Relaxed point defects in InOCl (R3m)

Each is one defect in a periodic cell, named by the atoms that it adds and removes. Nearby atoms may have rearranged, and its site needn't be the most stable one. Unless it was free, the lattice is the bulk crystal's, which may come from another functional.

F in place of one O atom (Cl16FIn16O15, charge +1), relaxed in r2SCAN+rVV10:
48
Lattice="6.9348 -4.0038 -5.1095 0 8.0076 -5.1095 6.9348 4.0038 5.1095" pbc="T T T"
Cl 6.937 1.993 -8.453
Cl 5.199 5.006 -8.449
Cl 8.675 5.005 -8.447
O 6.937 -2.002 -5.775
O 5.214 0.996 -5.77
O 8.657 0.998 -5.769
O 3.474 4.01 -5.771
F 6.936 3.998 -5.764
O 10.4 4.009 -5.773
O 1.74 7.001 -5.775
O 5.194 6.997 -5.772
O 8.677 6.996 -5.773
O 12.134 7.001 -5.776
In 6.935 1.87 -5
In 5.089 5.069 -5.007
In 8.784 5.068 -5.01
Cl 3.482 0.018 -3.358
Cl 10.39 0.019 -3.357
Cl 1.76 3.004 -3.357
Cl 5.251 3.03 -3.397
Cl 8.624 3.032 -3.398
Cl 12.115 3.005 -3.357
Cl 6.937 5.951 -3.404
Cl 5.212 8.988 -3.357
Cl 8.661 8.987 -3.357
Cl 6.937 -0.052 -3.287
Cl 3.429 6.03 -3.287
Cl 10.444 6.029 -3.289
O 3.49 2.013 -0.688
O 6.937 2.023 -0.687
O 10.382 2.011 -0.689
O 5.224 4.989 -0.688
O 8.648 4.989 -0.689
O 6.936 7.977 -0.69
In 6.937 0.023 -0.083
In 3.49 5.989 -0.083
In 10.382 5.989 -0.083
In 3.458 0.021 -0.042
In 10.415 0.019 -0.043
In 1.748 2.981 -0.043
In 5.211 3.005 0.007
In 8.663 3.004 0.007
In 12.124 2.979 -0.044
In 6.936 5.993 0.009
In 5.227 9.003 -0.046
In 8.645 9.002 -0.044
Cl 6.937 4.004 1.79
In 6.937 4 5.089

F in place of one O atom (Cl16FIn16O15, charge -1), loosely relaxed in r2SCAN+rVV10:
48
Lattice="6.9348 -4.0038 -5.1095 0 8.0076 -5.1095 6.9348 4.0038 5.1095" pbc="T T T"
Cl 6.948 1.983 -8.46
Cl 8.682 4.908 -8.525
Cl 5.243 4.938 -8.377
F 7.222 5.103 -6.226
O 6.901 -2.003 -5.756
O 8.598 0.988 -5.797
O 10.404 4.005 -5.759
O 1.752 6.915 -5.803
O 5.16 6.891 -5.758
O 5.071 0.9 -5.716
O 3.442 3.871 -5.716
O 12.15 6.985 -5.743
O 8.808 7.068 -5.663
In 6.801 2.16 -5.602
In 5.292 4.81 -5.296
In 10.337 1.972 -5.161
In 8.635 -0.994 -5.089
In 1.769 4.942 -5.108
In 3.475 7.934 -5.094
In 5.215 -1.013 -4.984
In 10.477 8.05 -4.995
In 3.442 1.926 -4.924
In 8.836 5.1 -4.9
Cl 10.412 -0.031 -3.415
Cl 8.62 3.034 -3.39
Cl 6.919 5.903 -3.353
Cl 5.235 8.972 -3.423
Cl 6.946 -0.053 -3.269
Cl 12.1 2.989 -3.343
Cl 3.457 5.931 -3.323
Cl 8.64 8.967 -3.265
Cl 3.429 -0.079 -3.191
Cl 1.664 2.972 -3.248
Cl 10.522 6.003 -3.225
Cl 5.105 2.924 -3.082
O 3.376 1.924 -0.68
O 6.974 1.937 -0.686
O 5.18 5.025 -0.681
O 10.422 2.011 -0.57
O 8.653 4.953 -0.556
O 6.962 7.951 -0.637
In 5.16 2.949 -0.367
In 6.932 -0.108 -0.16
In 5.235 8.968 -0.069
In 6.91 5.954 0.043
In 8.65 2.945 0.069
Cl 6.865 3.941 1.784
In 6.987 3.985 4.932

F in place of one O atom (Cl16FIn16O15, charge +1), relaxed in HSE06:
48
Lattice="6.9348 -4.0038 -5.1095 0 8.0076 -5.1095 6.9348 4.0038 5.1095" pbc="T T T"
Cl 6.937 1.993 -8.474
Cl 5.197 5.008 -8.469
Cl 8.676 5.008 -8.469
O 6.937 -2.002 -5.758
O 5.216 0.995 -5.753
O 8.657 0.996 -5.753
O 3.473 4.01 -5.755
F 6.936 3.998 -5.767
O 10.4 4.01 -5.755
O 1.74 7 -5.758
O 5.194 6.995 -5.755
O 8.679 6.995 -5.756
O 12.134 7 -5.759
In 6.936 1.867 -4.996
In 5.086 5.069 -5.002
In 8.786 5.068 -5.004
Cl 3.484 0.02 -3.374
Cl 10.388 0.021 -3.373
Cl 1.76 3.006 -3.374
Cl 5.256 3.034 -3.409
Cl 8.618 3.035 -3.41
Cl 12.113 3.006 -3.373
Cl 6.936 5.946 -3.416
Cl 5.212 8.987 -3.373
Cl 8.66 8.986 -3.373
Cl 6.936 -0.053 -3.298
Cl 3.427 6.032 -3.299
Cl 10.446 6.032 -3.301
O 3.491 2.012 -0.672
O 6.937 2.018 -0.666
O 10.382 2.011 -0.673
O 5.219 4.991 -0.667
O 8.653 4.991 -0.668
O 6.937 7.976 -0.674
In 6.937 0.017 -0.084
In 3.486 5.992 -0.083
In 10.387 5.992 -0.084
In 5.228 9.001 -0.051
In 3.459 0.021 -0.048
In 10.414 0.02 -0.048
In 1.75 2.98 -0.048
In 5.211 3.004 0.009
In 8.663 3.004 0.009
In 12.123 2.979 -0.049
In 6.936 5.992 0.011
In 8.645 9.001 -0.049
Cl 6.936 4.005 1.776
In 6.937 4 5.087

F in place of one O atom (Cl16FIn16O15, atomic moments summing to 0.7 μB), loosely relaxed in HSE06:
48
Lattice="6.9348 -4.0038 -5.1095 0 8.0076 -5.1095 6.9348 4.0038 5.1095" pbc="T T T"
Cl 6.938 1.984 -8.466
Cl 5.199 4.997 -8.464
Cl 8.675 4.996 -8.463
O 6.938 -2.012 -5.773
O 5.216 0.995 -5.752
O 8.658 0.994 -5.753
O 3.473 4.001 -5.756
O 10.402 4.001 -5.757
O 1.739 6.995 -5.771
O 5.198 6.991 -5.76
O 8.677 6.991 -5.76
O 12.137 6.996 -5.772
F 6.937 3.988 -5.749
In 6.937 1.861 -4.99
In 5.091 5.061 -5.018
In 8.783 5.061 -5.018
Cl 3.484 0.005 -3.362
Cl 10.39 0.006 -3.363
Cl 1.758 2.996 -3.358
Cl 5.25 3.023 -3.381
Cl 8.625 3.023 -3.383
Cl 12.116 2.995 -3.359
Cl 6.937 5.937 -3.392
Cl 5.212 8.977 -3.361
Cl 8.663 8.977 -3.361
Cl 6.937 -0.068 -3.292
Cl 3.429 6.019 -3.294
Cl 10.446 6.019 -3.296
O 3.495 2.006 -0.68
O 6.938 2.016 -0.668
O 10.379 2.006 -0.68
O 5.224 4.983 -0.669
O 8.651 4.983 -0.667
O 6.937 7.969 -0.677
In 3.459 0.012 -0.069
In 6.937 0.013 -0.1
In 10.416 0.012 -0.069
In 1.75 2.974 -0.078
In 12.125 2.974 -0.081
In 3.489 5.984 -0.099
In 10.385 5.984 -0.094
In 5.227 8.998 -0.069
In 8.647 8.998 -0.069
In 5.212 2.997 -0.004
In 8.664 2.998 -0.002
In 6.937 5.987 -0.005
Cl 6.937 3.994 1.787
In 6.938 3.992 5.068

F in place of one O atom (Cl16FIn16O15, charge -1), relaxed in HSE06:
48
Lattice="6.9348 -4.0038 -5.1095 0 8.0076 -5.1095 6.9348 4.0038 5.1095" pbc="T T T"
Cl 6.948 1.98 -8.481
Cl 8.684 4.912 -8.544
Cl 5.234 4.936 -8.396
F 7.225 5.078 -6.216
O 8.59 0.99 -5.777
O 1.755 6.917 -5.786
O 6.906 -2.01 -5.738
O 5.075 0.894 -5.699
O 3.445 3.876 -5.702
O 10.412 4.009 -5.748
O 5.162 6.883 -5.741
O 12.154 6.984 -5.731
O 8.805 7.063 -5.651
In 6.79 2.172 -5.612
In 5.296 4.8 -5.294
In 10.327 1.982 -5.156
In 8.636 -0.992 -5.084
In 3.479 7.936 -5.094
In 5.214 -1.018 -4.986
In 10.474 8.047 -5.007
In 3.452 1.929 -4.927
In 8.836 5.096 -4.894
Cl 10.407 -0.021 -3.422
Cl 8.629 3.042 -3.393
Cl 12.102 2.991 -3.357
Cl 6.911 5.909 -3.365
Cl 5.237 8.972 -3.44
Cl 6.943 -0.058 -3.282
Cl 1.666 2.972 -3.266
Cl 3.457 5.93 -3.344
Cl 8.639 8.976 -3.282
Cl 3.425 -0.072 -3.205
Cl 10.53 6.005 -3.236
Cl 5.102 2.938 -3.086
O 3.382 1.929 -0.658
O 6.97 1.931 -0.664
O 5.172 5.023 -0.653
O 10.42 2.008 -0.553
O 6.962 7.947 -0.626
O 8.65 4.956 -0.53
In 5.163 2.95 -0.38
In 6.934 -0.117 -0.17
In 5.24 8.967 -0.078
In 8.703 8.944 -0.008
In 8.651 2.947 0.067
In 6.907 5.955 0.05
Cl 6.861 3.938 1.771
In 6.989 3.98 4.927
